Relaxed structures: Fd-3m Ca2Ta2O7(110) on P42/nmc ZrO2(001)

1 cell of Ca2Ta2O7(110) on 6 of ZrO2(001), with [1-10] along [100]; the film is strained by +3.6% and −2.3% in the plane and −0.5% along its normal. The learned potential PET-MAD placed the film on the substrate, for up to three pairs of terminations. DFT then relaxed up to 6 Å on each side of the interface, with the rest of the substrate held and the rest of the film rigid, and the same atoms of each slab alone.

The interface (20 Ca, 154 O, 20 Ta and 42 Zr atoms), relaxed in r2SCAN+rVV10:
236
Lattice="7.1917 0 0 0 10.7875 0 0 0 51.2" pbc="T T F"
O 1.779 0.008 6.603
O 5.375 0.008 6.603
O 1.779 3.604 6.603
O 5.375 3.604 6.603
O 1.779 7.199 6.603
O 5.375 7.199 6.603
Zr 1.781 1.804 7.55
Zr 5.377 1.804 7.55
Zr 1.781 5.4 7.55
Zr 5.377 5.4 7.55
Zr 1.781 8.995 7.55
Zr 5.377 8.995 7.55
O 3.58 1.808 8.488
O 7.176 1.808 8.488
O 3.58 5.404 8.488
O 7.176 5.404 8.488
O 3.58 9 8.488
O 7.176 9 8.488
O 1.781 0.009 9.22
O 5.377 0.009 9.22
O 1.781 3.605 9.22
O 5.377 3.605 9.22
O 1.781 7.201 9.22
O 5.377 7.201 9.22
Zr 3.577 0.001 10.19
Zr 7.173 0.001 10.19
Zr 3.577 3.597 10.19
Zr 7.173 3.597 10.19
Zr 3.577 7.193 10.19
Zr 7.173 7.193 10.19
O 3.589 1.799 11.195
O 7.185 1.799 11.195
O 3.589 5.395 11.195
O 7.185 5.395 11.195
O 3.589 8.991 11.195
O 7.185 8.991 11.195
O 1.796 0 11.8
O 5.392 0 11.8
O 1.796 3.596 11.8
O 5.392 3.596 11.8
O 1.796 7.192 11.8
O 5.392 7.192 11.8
Zr 1.798 1.798 12.809
Zr 5.394 1.798 12.809
Zr 1.798 5.394 12.809
Zr 5.394 5.394 12.809
Zr 1.798 8.99 12.809
Zr 5.394 8.99 12.809
O 0 1.798 13.85
O 3.596 1.798 13.85
O 0 5.394 13.85
O 3.596 5.394 13.85
O 0 8.99 13.85
O 3.596 8.99 13.85
O 1.798 0 14.369
O 5.394 0 14.369
O 1.798 3.596 14.369
O 5.394 3.596 14.369
O 1.798 7.192 14.369
O 5.394 7.192 14.369
Zr 0 0 15.41
Zr 3.596 0 15.41
Zr 0 3.596 15.41
Zr 3.596 3.596 15.41
Zr 0 7.192 15.41
Zr 3.596 7.192 15.41
O 0 1.798 16.451
O 3.596 1.798 16.451
O 0 5.394 16.451
O 3.596 5.394 16.451
O 0 8.99 16.451
O 3.596 8.99 16.451
O 1.798 0 16.969
O 5.394 0 16.969
O 1.798 3.596 16.969
O 5.394 3.596 16.969
O 1.798 7.192 16.969
O 5.394 7.192 16.969
Zr 1.798 1.798 18.011
Zr 5.394 1.798 18.011
Zr 1.798 5.394 18.011
Zr 5.394 5.394 18.011
Zr 1.798 8.99 18.011
Zr 5.394 8.99 18.011
O 3.594 1.803 19.032
O 7.19 1.825 19.027
O 0 5.39 19.026
O 3.596 5.403 19.026
O 0.001 9 19.044
O 3.597 9.01 19.039
O 5.396 0.006 19.647
O 1.804 3.604 19.614
O 5.385 3.604 19.62
O 1.791 7.207 19.552
O 5.386 7.208 19.553
O 1.794 0.003 19.666
Zr 0.007 3.574 20.611
Zr 3.598 3.579 20.633
Zr 3.587 7.209 20.574
Zr 7.183 7.239 20.578
Zr 3.609 10.77 20.653
Zr 7.19 10.773 20.69
O 0.027 1.803 21.602
O 3.592 1.781 21.617
O 3.537 5.412 21.588
O 7.154 5.412 21.592
O 3.533 8.979 21.637
O 7.096 8.979 21.642
O 1.756 7.221 22.15
O 5.363 7.199 22.153
O 1.74 3.597 22.304
O 5.349 3.587 22.308
O 5.38 -0.001 22.388
O 1.684 10.767 22.433
Zr 5.497 5.446 23.146
Zr 1.811 5.459 23.133
Zr 1.551 1.808 23.293
Zr 5.135 1.798 23.298
Zr 1.93 8.923 23.334
Zr 5.457 8.914 23.315
O 3.643 5.087 24.118
O 0.052 5.297 24.147
O 6.966 1.848 24.246
O 3.368 1.865 24.245
O 3.674 9.357 24.217
O 0.06 8.919 24.322
O 5.152 7.145 24.775
O 2.178 7.153 24.766
Ta 3.663 6.336 25.694
Ca 0.072 6.849 25.809
O 5.063 5.036 26.339
O 2.248 5.062 26.358
O 0.071 3.954 27.392
O 3.668 7.147 27.514
O 0.076 0.313 27.688
O 3.664 3.091 27.678
O 0.073 7.879 27.723
Ta 1.936 3.958 27.842
Ta 5.4 3.954 27.835
Ca 1.801 9.432 27.781
Ca 5.538 9.433 27.771
O 3.67 10.404 27.959
O 1.517 2.462 29.093
O 5.81 2.457 29.086
O 2.18 5.269 29.13
O 5.156 5.271 29.119
Ta 0.07 1.14 29.317
Ca 3.666 1.195 29.446
Ta 3.668 6.744 29.469
Ca 0.072 6.724 29.651
O 2.28 7.966 29.871
O 5.056 7.965 29.87
O 1.441 10.602 29.957
O 5.894 10.6 29.955
O 0.07 1.881 31.339
O 3.666 2.541 31.349
O 0.07 5.236 31.346
O 3.67 5.952 31.267
O 0.072 8.505 31.327
Ca 1.819 3.798 31.384
Ca 5.51 3.802 31.387
Ta 1.853 9.341 31.352
Ta 5.481 9.34 31.351
O 3.667 10.003 31.353
O 2.282 7.951 32.718
O 5.052 7.951 32.716
O 1.456 10.643 32.72
O 5.878 10.644 32.717
Ta 0.071 1.206 33.148
Ca 3.667 1.211 33.15
Ca 0.072 6.598 33.149
Ta 3.667 6.602 33.148
O 1.454 2.558 33.578
O 5.88 2.56 33.577
O 2.284 5.249 33.577
O 5.052 5.25 33.575
O 0.068 0.48 34.979
O 3.668 3.153 34.977
Ta 1.869 3.904 34.978
Ta 5.465 3.905 34.979
O 0.071 4.657 34.982
O 3.67 7.329 34.98
O 0.072 7.942 34.98
Ca 1.871 9.298 34.981
Ca 5.464 9.297 34.978
O 3.667 10.655 34.98
O 1.456 2.557 36.38
O 5.878 2.557 36.382
O 5.052 5.249 36.384
O 2.283 5.25 36.381
Ta 0.071 1.208 36.811
Ca 3.668 1.205 36.813
Ca 0.071 6.605 36.813
Ta 3.667 6.599 36.812
O 2.284 7.954 37.24
O 5.05 7.952 37.241
O 1.456 10.644 37.239
O 5.88 10.643 37.241
O 0.074 1.935 38.644
O 3.668 2.548 38.644
Ca 1.868 3.903 38.641
Ca 5.467 3.904 38.645
O 0.072 5.261 38.643
O 3.664 5.873 38.643
O 0.072 8.547 38.641
Ta 1.869 9.299 38.642
Ta 5.465 9.298 38.642
O 3.667 10.051 38.646
O 2.254 7.882 40.032
O 5.077 7.883 40.03
O 1.452 10.583 40.022
O 5.882 10.581 40.022
Ca 0.07 6.74 40.312
Ta 3.666 6.683 40.399
Ca 3.666 1.132 40.555
Ta 0.072 1.09 40.687
O 2.217 5.235 40.871
O 5.115 5.233 40.869
O 1.48 2.446 41.074
O 5.853 2.446 41.072
O 3.664 10.337 42.083
Ta 1.953 3.988 42.232
Ta 5.38 3.986 42.23
O 0.069 0.195 42.292
O 3.674 7.272 42.257
O 0.069 7.767 42.268
O 3.667 3.088 42.403
Ca 1.818 9.301 42.393
Ca 5.51 9.3 42.384
O 0.071 4.122 42.702
O 2.324 5.071 43.742
O 5.012 5.074 43.739
Ca 0.07 6.57 44.039
Ta 3.669 6.685 44.043
O 2.174 7.605 44.586
O 5.157 7.605 44.602

The strained slab of Fd-3m Ca2Ta2O7(110) alone (20 Ca, 70 O and 20 Ta atoms), relaxed in r2SCAN+rVV10:
110
Lattice="7.1917 0 0 0 10.7875 0 0 0 33.6" pbc="T T F"
O 2.176 7.614 7.197
O 5.156 7.616 7.199
Ca 0.07 6.547 7.724
Ta 3.666 6.681 7.731
O 2.321 5.074 8.015
O 5.01 5.074 8.015
O 0.07 4.137 9.064
O 0.07 0.155 9.421
O 3.665 3.1 9.378
Ca 1.842 9.231 9.373
Ca 5.489 9.23 9.37
Ta 1.951 3.999 9.528
Ta 5.38 3.999 9.528
O 3.665 7.263 9.511
O 0.07 7.714 9.505
O 3.666 10.317 9.648
O 1.472 2.434 10.67
O 5.859 2.433 10.669
O 2.205 5.239 10.881
O 5.125 5.239 10.881
Ta 0.07 1.07 10.999
Ca 3.666 1.133 11.122
Ta 3.665 6.696 11.395
Ca 0.07 6.704 11.482
O 2.262 7.905 11.738
O 5.07 7.904 11.737
O 1.457 10.599 11.72
O 5.874 10.599 11.719
O 0.07 1.862 13.092
O 3.665 2.49 13.066
Ca 1.811 3.747 13.146
Ca 5.519 3.75 13.149
O 0.07 5.201 13.14
O 3.666 5.83 13.104
O 0.07 8.521 13.127
Ta 1.847 9.36 13.13
Ta 5.484 9.359 13.128
O 3.666 9.997 13.133
O 2.281 7.958 14.507
O 5.05 7.957 14.505
O 1.455 10.65 14.51
O 5.877 10.651 14.506
Ta 0.07 1.212 14.937
Ca 3.665 1.218 14.939
Ca 0.071 6.605 14.938
Ta 3.665 6.609 14.937
O 1.453 2.565 15.367
O 5.878 2.566 15.366
O 2.282 5.256 15.366
O 5.051 5.256 15.364
O 0.067 0.486 16.768
O 3.666 3.159 16.766
Ta 1.868 3.91 16.767
Ta 5.464 3.911 16.768
O 0.07 4.663 16.771
O 3.668 7.335 16.769
O 0.071 7.949 16.77
Ca 1.87 9.304 16.77
Ca 5.462 9.303 16.767
O 3.666 10.661 16.769
O 1.455 2.563 18.169
O 5.877 2.564 18.171
O 2.281 5.257 18.17
O 5.051 5.256 18.173
Ta 0.07 1.215 18.6
Ca 3.667 1.211 18.602
Ca 0.07 6.611 18.602
Ta 3.666 6.606 18.601
O 2.283 7.96 19.029
O 5.049 7.959 19.03
O 1.455 10.65 19.028
O 5.878 10.649 19.03
O 0.072 1.941 20.433
O 3.667 2.555 20.433
Ca 1.866 3.909 20.43
Ca 5.466 3.91 20.434
O 0.07 5.267 20.432
O 3.663 5.88 20.432
O 0.07 8.553 20.43
Ta 1.868 9.305 20.431
Ta 5.463 9.304 20.431
O 3.665 10.057 20.435
O 2.253 7.888 21.822
O 5.076 7.889 21.819
O 1.45 10.589 21.811
O 5.881 10.587 21.811
Ca 0.069 6.746 22.101
Ta 3.665 6.689 22.188
Ca 3.665 1.139 22.345
Ta 0.071 1.096 22.476
O 2.216 5.241 22.66
O 5.114 5.239 22.658
O 1.479 2.452 22.863
O 5.852 2.453 22.861
O 3.663 10.343 23.873
Ta 1.952 3.994 24.021
Ta 5.378 3.993 24.02
O 3.673 7.279 24.046
O 0.068 0.202 24.082
O 0.068 7.773 24.057
O 3.666 3.095 24.192
Ca 1.817 9.307 24.183
Ca 5.508 9.306 24.173
O 0.07 4.129 24.491
O 2.323 5.077 25.531
O 5.01 5.08 25.528
Ca 0.068 6.576 25.828
Ta 3.668 6.691 25.832
O 2.173 7.612 26.375
O 5.156 7.611 26.391
